Relaxed structures from a DFT study of one Sn atom on free-standing monolayer 1H-WS2 with two S vacancies, one in each face and as close as they can be

They can include metastable forms and reference structures, such as a clean host or a free molecule. Learned potentials proposed many of the starting structures, and made any amorphous part.

A slab (S52SnW27), relaxed in r2SCAN+rVV10:
80
Lattice="14.2655 8.2362 0 -14.2655 8.2362 0 0 0 17" pbc="T T F"
S -1.512 2.608 6.535
S -4.732 2.735 6.507
S 1.563 2.693 6.512
S 4.757 2.747 6.478
S -3.147 5.435 6.512
S -9.544 5.513 6.512
S -6.338 5.481 6.502
S 0.002 5.452 6.512
S 3.162 5.489 6.489
S 6.334 5.5 6.483
S 9.507 5.49 6.487
S -11.152 8.245 6.512
S -7.931 8.231 6.489
S -4.745 8.214 6.496
S -1.579 8.22 6.504
S 1.578 8.244 6.502
S 7.93 8.244 6.49
S 11.165 8.229 6.508
S 4.74 8.257 6.496
S -6.335 10.973 6.483
S -3.161 10.983 6.49
S 0.002 11.008 6.507
S 3.133 11.03 6.512
S 6.329 10.996 6.503
S -1.557 13.792 6.508
S 1.502 13.86 6.535
W 3.176 3.651 8.044
W 6.343 3.663 8.042
W 4.747 6.413 8.049
W 7.921 6.409 8.049
W -6.338 9.142 8.049
W -9.516 9.162 8.044
W -4.755 11.893 8.049
W 1.537 0.888 8.084
W -3.133 3.598 8.074
W 0.033 3.61 8.082
W -7.932 6.409 8.06
W -4.742 6.381 8.063
W -1.575 6.381 8.069
W 1.583 6.4 8.06
W 11.088 6.402 8.068
W -11.123 6.46 8.081
W 12.781 8.949 8.09
W -3.166 9.146 8.056
W 9.524 9.14 8.058
W -0.004 9.159 8.065
W 3.154 9.177 8.063
W 6.337 9.158 8.056
W -1.589 11.915 8.058
W 4.738 11.918 8.069
W 7.93 11.89 8.065
W 1.549 11.961 8.074
W -0.125 14.831 8.09
S -1.517 2.607 9.633
S 1.61 2.704 9.642
S 4.764 2.751 9.605
S -3.153 5.447 9.626
S -9.526 5.511 9.628
S -6.34 5.486 9.623
S 0.01 5.468 9.628
S 3.172 5.483 9.613
S 6.334 5.493 9.607
S 9.491 5.48 9.62
S -7.931 8.243 9.613
S -4.751 8.223 9.615
S -1.585 8.229 9.623
S 1.58 8.24 9.623
S 4.745 8.247 9.615
S 7.925 8.236 9.617
S 11.121 8.21 9.64
S -11.119 8.279 9.642
S -6.341 10.976 9.607
S -3.171 10.983 9.617
S -0.01 11.002 9.623
S 3.14 11.019 9.626
S 6.333 10.986 9.623
S 9.522 10.963 9.623
S -1.595 13.763 9.64
S 1.499 13.856 9.633
Sn 0.069 0.04 10.522

A slab (S52SnW27), relaxed in r2SCAN+rVV10:
80
Lattice="14.2655 8.2362 0 -14.2655 8.2362 0 0 0 17" pbc="T T F"
S 1.506 2.63 6.536
S -1.569 2.725 6.508
S -4.76 2.77 6.477
S 4.727 2.756 6.51
S -9.51 5.512 6.487
S -6.339 5.525 6.483
S -3.167 5.517 6.486
S -0.005 5.479 6.508
S 3.146 5.457 6.512
S 6.338 5.504 6.504
S 9.545 5.538 6.515
S 1.578 8.243 6.501
S 4.746 8.234 6.495
S -11.18 8.252 6.513
S -7.939 8.269 6.493
S -4.747 8.283 6.495
S -1.582 8.268 6.499
S 7.935 8.254 6.49
S 11.16 8.27 6.514
S -6.334 11.02 6.505
S -0.004 11.027 6.504
S 3.163 11.001 6.487
S 6.335 10.995 6.482
S -3.137 11.053 6.511
S 1.56 13.805 6.503
S -1.505 13.879 6.533
W -6.345 3.687 8.041
W -3.181 3.68 8.042
W -7.926 6.431 8.05
W -4.752 6.439 8.048
W 6.339 9.164 8.049
W 9.52 9.187 8.045
W 4.754 11.914 8.048
W -1.527 0.93 8.083
W -0.038 3.64 8.08
W 3.128 3.621 8.075
W 6.332 3.677 8.067
W -11.094 6.42 8.068
W -1.587 6.426 8.057
W 1.573 6.405 8.067
W 4.741 6.403 8.063
W 7.933 6.432 8.061
W 11.129 6.484 8.082
W -12.807 8.971 8.094
W -9.534 9.162 8.061
W -6.343 9.182 8.057
W -3.159 9.2 8.061
W 0.002 9.181 8.062
W 3.167 9.167 8.054
W -4.74 11.942 8.07
W 1.589 11.931 8.055
W -1.55 11.981 8.072
W 0.13 14.833 8.087
S 1.507 2.634 9.632
S -1.615 2.74 9.642
S 4.737 2.749 9.625
S -4.765 2.776 9.604
S -9.495 5.502 9.619
S -6.338 5.517 9.607
S -3.177 5.511 9.612
S -0.013 5.496 9.627
S 3.15 5.471 9.626
S 6.339 5.509 9.624
S 9.528 5.536 9.629
S -11.138 8.23 9.64
S 4.751 8.245 9.615
S -7.933 8.259 9.617
S -4.75 8.272 9.615
S -1.584 8.264 9.621
S 1.584 8.251 9.621
S 7.934 8.267 9.614
S 11.129 8.306 9.64
S -6.336 11.01 9.624
S -3.142 11.042 9.626
S 0.009 11.021 9.62
S 3.171 11.002 9.615
S 6.34 10.999 9.607
S 1.596 13.773 9.64
S -1.496 13.873 9.633
Sn -0.074 0.056 10.523

A slab (S52SnW27), relaxed in r2SCAN+rVV10:
80
Lattice="14.2655 8.2362 0 -14.2655 8.2362 0 0 0 17" pbc="T T F"
S 3.14 5.737 6.849
S -7.726 8.086 6.849
S -1.614 2.665 6.945
S 1.592 2.963 6.91
S -6.295 5.401 6.926
S -3.168 5.437 6.934
S 9.432 5.445 6.942
S -0.033 5.524 6.939
S 6.279 5.462 6.939
S -10.904 8.132 6.91
S -4.71 8.179 6.93
S -1.604 8.228 6.928
S 7.86 8.198 6.928
S 11.001 8.155 6.878
S 1.531 8.32 6.926
S 4.729 8.303 6.93
S -6.395 10.942 6.939
S -3.235 10.943 6.928
S 9.491 10.915 6.937
S -0.067 10.997 6.937
S 3.125 11.009 6.934
S 6.324 10.969 6.928
S -1.702 13.685 6.878
S 1.502 13.741 6.945
S 4.768 13.682 6.939
S 4.634 2.675 7.002
Sn 0.658 0.379 8.495
W 2.831 1.634 8.5
W -3.191 3.603 8.499
W 6.286 3.629 8.5
W -0.081 3.697 8.499
W 3.114 4.093 8.5
W -7.846 6.319 8.5
W -4.735 6.346 8.5
W -1.608 6.405 8.5
W 7.852 6.376 8.499
W 11.026 6.365 8.499
W 1.55 6.518 8.5
W 4.728 6.489 8.5
W -9.163 8.885 8.5
W 12.427 9.034 8.499
W -6.281 9.085 8.5
W -3.175 9.122 8.5
W 9.443 9.077 8.499
W -0.053 9.182 8.5
W 3.128 9.198 8.5
W 6.313 9.161 8.5
W -4.817 11.848 8.5
W 7.926 11.835 8.5
W -1.682 11.874 8.499
W 1.525 11.907 8.499
W 4.743 11.877 8.5
W -0.227 14.481 8.499
W 3.162 14.553 8.499
S 4.634 2.675 9.997
S -1.614 2.665 10.053
S 1.591 2.961 10.089
S -6.295 5.401 10.074
S -3.168 5.437 10.065
S 9.432 5.445 10.057
S -0.033 5.523 10.06
S 6.279 5.462 10.061
S -10.905 8.133 10.089
S -4.71 8.179 10.07
S -1.604 8.228 10.072
S 7.86 8.198 10.071
S 11.002 8.155 10.12
S 1.53 8.32 10.074
S 4.729 8.303 10.069
S -6.395 10.942 10.061
S -3.235 10.943 10.071
S 9.491 10.915 10.062
S -0.067 10.998 10.062
S 3.125 11.01 10.065
S 6.324 10.969 10.072
S -1.702 13.686 10.121
S 1.501 13.741 10.053
S 4.767 13.682 10.06
S 3.14 5.737 10.151
S -7.727 8.086 10.151

A slab (S52SnW27), relaxed in r2SCAN+rVV10:
80
Lattice="14.2655 8.2362 0 -14.2655 8.2362 0 0 0 17" pbc="T T F"
S -3.144 5.739 6.849
S 7.723 8.088 6.849
S 1.611 2.667 6.946
S -1.595 2.964 6.91
S -9.435 5.447 6.942
S 3.165 5.438 6.935
S 6.291 5.402 6.926
S -6.282 5.464 6.939
S 0.029 5.525 6.94
S 10.901 8.134 6.91
S -11.005 8.156 6.879
S -7.863 8.2 6.929
S 1.6 8.23 6.928
S 4.707 8.181 6.931
S -4.732 8.305 6.931
S -1.534 8.321 6.926
S -9.495 10.916 6.938
S 3.232 10.945 6.929
S 6.392 10.944 6.939
S -6.328 10.97 6.928
S -3.129 11.011 6.935
S 0.063 10.999 6.938
S -4.771 13.683 6.94
S -1.505 13.743 6.946
S 1.699 13.687 6.879
S -4.638 2.677 7.002
Sn -0.661 0.381 8.5
W -2.834 1.636 8.499
W -6.29 3.631 8.5
W 3.188 3.604 8.5
W 0.077 3.699 8.5
W -3.117 4.095 8.5
W 4.732 6.347 8.5
W 7.842 6.32 8.5
W -11.029 6.367 8.5
W -7.856 6.377 8.5
W 1.604 6.406 8.5
W -4.731 6.491 8.5
W -1.554 6.519 8.5
W 9.16 8.887 8.5
W -12.431 9.036 8.5
W -9.446 9.079 8.5
W 3.172 9.124 8.5
W 6.277 9.087 8.5
W -6.316 9.162 8.5
W -3.132 9.199 8.5
W 0.049 9.183 8.5
W -7.929 11.837 8.5
W 4.814 11.849 8.5
W -4.747 11.878 8.5
W -1.528 11.908 8.5
W 1.679 11.876 8.5
W 0.225 14.482 8.5
W -3.165 14.555 8.5
S -4.637 2.676 9.997
S 1.611 2.667 10.054
S -1.595 2.963 10.089
S -9.435 5.446 10.058
S 3.165 5.439 10.066
S 6.291 5.403 10.074
S -6.282 5.464 10.061
S 0.029 5.525 10.06
S 10.901 8.134 10.089
S -11.005 8.156 10.122
S -7.863 8.2 10.072
S 1.6 8.23 10.072
S 4.707 8.181 10.07
S -4.732 8.304 10.07
S -1.534 8.321 10.074
S -9.495 10.916 10.063
S 3.232 10.945 10.072
S 6.392 10.944 10.061
S -6.328 10.97 10.072
S -3.128 11.011 10.065
S 0.063 10.999 10.063
S -4.771 13.684 10.06
S -1.505 13.743 10.054
S 1.699 13.687 10.121
S -3.144 5.738 10.152
S 7.723 8.088 10.151
